Relaxed surfaces of TiNiSn (P63mc)

Miller indices refer to the conventional cell with roughly a = 4.2 Å, c = 13.4 Å. A slab's termination, or an adsorbate's site, needn't be the most stable one. Unless it was free, the lattice is the bulk crystal's, which may come from another functional.

A (0001) slab (4 Ni, 4 Sn and 4 Ti atoms), relaxed in r2SCAN with the first 6 atoms held:
12
Lattice="4.1713 0 0 -2.0857 3.6125 0 0 0 26.5823" pbc="T T F"
Ti 2.086 1.204 10.804
Ni 0 0 11.618
Sn 0 2.408 12.465
Ti 2.086 1.204 14.117
Ni 0 2.408 15.019
Sn 0 0 15.843
Ti 0 2.408 7.532
Ni 2.086 1.204 8.176
Sn 0 0 9.076
Ti 0 2.408 17.593
Ni 0 0 18.39
Sn 2.086 1.204 19.091

A (11-20) slab (20 Ni, 20 Sn and 20 Ti atoms), relaxed in r2SCAN:
60
Lattice="7.225 0 0 0 13.5341 0 0 0 23.0427" pbc="T T F"
Sn 3.532 4.985 7.147
Sn 3.693 11.752 7.147
Sn 6.162 1.637 7.154
Sn 1.063 8.404 7.154
Ni 3.741 0.791 7.491
Ni 6.028 4.229 7.493
Ti 5.9 6.757 7.497
Ni 3.484 7.558 7.491
Ni 1.196 10.996 7.493
Ti 1.325 13.524 7.497
Ti 1.191 3.306 7.564
Ti 6.034 10.073 7.564
Ti 4.896 3.31 9.348
Ti 2.329 10.077 9.348
Ti 4.834 0.032 9.373
Ni 0.08 0.881 9.414
Ni 2.402 4.247 9.425
Ti 2.391 6.799 9.373
Ni 7.145 7.648 9.414
Ni 4.823 11.014 9.425
Sn 2.482 1.709 9.478
Sn 0.021 5.119 9.489
Sn 4.743 8.476 9.478
Sn 7.204 11.886 9.489
Ti 1.26 0.028 11.521
Ni 3.649 0.821 11.521
Sn 6.043 1.676 11.521
Ti 1.201 3.329 11.521
Ni 6.045 4.237 11.521
Sn 3.621 5.036 11.521
Ti 5.965 6.795 11.521
Ni 3.576 7.588 11.521
Sn 1.182 8.443 11.521
Ti 6.024 10.096 11.521
Ni 1.18 11.004 11.521
Sn 3.604 11.803 11.521
Ni 0.08 0.881 13.629
Sn 2.482 1.709 13.565
Ni 2.402 4.247 13.618
Sn 0.021 5.119 13.554
Ni 7.145 7.648 13.629
Sn 4.743 8.476 13.565
Ni 4.823 11.014 13.618
Sn 7.204 11.886 13.554
Ti 4.834 0.032 13.67
Ti 4.896 3.31 13.695
Ti 2.391 6.799 13.67
Ti 2.329 10.077 13.695
Ti 1.191 3.306 15.479
Ni 6.028 4.229 15.55
Ti 5.9 6.757 15.546
Ti 6.034 10.073 15.479
Ni 1.196 10.996 15.55
Ti 1.325 13.524 15.546
Ni 3.741 0.791 15.552
Ni 3.484 7.558 15.552
Sn 6.162 1.637 15.889
Sn 3.532 4.985 15.895
Sn 1.063 8.404 15.889
Sn 3.693 11.752 15.895

A (10-13) slab (16 Ni, 16 Sn and 16 Ti atoms), relaxed in r2SCAN with the first 21 atoms held:
48
Lattice="4.1713 0 0 2.0857 17.3384 0 0 0 25.2246" pbc="T T F"
Ni 2.086 8.952 10.394
Ni 2.086 13.112 10.64
Ti 4.171 11.655 11.016
Sn 4.171 0.568 11.394
Ti 2.086 2.61 11.486
Sn 4.171 4.709 11.625
Ti 2.086 6.811 11.765
Ni 4.171 16.492 11.804
Sn 4.171 8.861 11.864
Ti 2.086 15.104 12.235
Ni 4.171 2.561 12.99
Sn 2.086 12.249 13.035
Ni 4.171 6.694 13.214
Ni 4.171 10.854 13.46
Ti 2.086 9.397 13.836
Sn 4.171 15.648 14.213
Ti 4.171 0.352 14.306
Sn 2.086 2.451 14.445
Ti 4.171 4.553 14.585
Ni 2.086 14.234 14.624
Sn 2.086 6.603 14.683
Ni 4.171 7.085 7.491
Sn 2.086 16.674 7.552
Ni 4.171 15.281 7.916
Ti 2.086 13.926 8.207
Sn 2.086 2.868 8.453
Ni 4.171 12.566 8.625
Ti 4.171 4.793 8.76
Sn 2.086 6.96 8.773
Sn 2.086 11.076 8.848
Ni 4.171 1.464 8.971
Ti 4.171 9.082 8.96
Ti 2.086 0.105 9.368
Ni 2.086 4.84 10.197
Sn 4.171 14.559 10.273
Ti 4.171 12.836 15.066
Ni 2.086 0.312 15.794
Sn 4.171 9.938 15.846
Ni 2.086 4.439 16.03
Ni 2.086 8.57 16.324
Ti 4.171 7.071 16.553
Ti 4.171 15.426 16.987
Sn 2.086 13.482 17.179
Ti 2.086 2.288 17.34
Ni 4.171 12 17.338
Sn 4.171 0.183 17.357
Sn 4.171 4.315 17.577
Ti 2.086 10.616 17.644

A (10-12) slab (16 Ni, 16 Sn and 16 Ti atoms), relaxed in r2SCAN with the first 19 atoms held:
48
Lattice="4.1713 0 0 0 15.3418 0 0 0 27.5868" pbc="T T F"
Sn 0 11.148 11.459
Ti 2.086 9.115 11.739
Sn 0 7.023 11.987
Sn 2.086 14.694 11.987
Ti 2.086 4.934 12.237
Sn 0 2.91 12.521
Ni 0 13.4 12.661
Ni 2.086 1.596 13.185
Ni 0 9.267 13.185
Ti 2.086 12.038 13.299
Ni 0 5.162 13.724
Ti 0 0.31 13.863
Sn 2.086 9.447 14.646
Ti 0 7.414 14.925
Sn 2.086 5.322 15.174
Sn 0 12.993 15.174
Ti 0 3.233 15.424
Sn 2.086 1.209 15.708
Ni 2.086 11.699 15.848
Ni 0 8.458 7.501
Sn 2.086 12.834 8.186
Ti 0 10.856 8.58
Sn 2.086 8.725 8.772
Sn 0 1.025 9.014
Sn 2.086 4.637 9.225
Ti 0 6.594 9.157
Ni 2.086 15.069 9.487
Ni 0 3.381 10.004
Ni 2.086 10.954 10.023
Ti 0 13.65 10.054
Ti 2.086 2.089 10.627
Ni 2.086 6.894 10.563
Ni 2.086 7.577 16.402
Ni 0 15.26 16.439
Ti 0 10.335 16.468
Ni 2.086 3.441 16.913
Ti 2.086 13.957 17.068
Sn 0 7.713 17.818
Ti 2.086 5.605 18.115
Sn 2.086 11.295 18.334
Ti 2.086 1.397 18.479
Sn 0 3.482 18.495
Ni 0 9.987 19.057
Sn 0 14.921 19.071
Ni 0 5.83 19.416
Ti 2.086 8.68 19.409
Ni 2.086 13.523 19.488
Ti 0 12.221 20.037
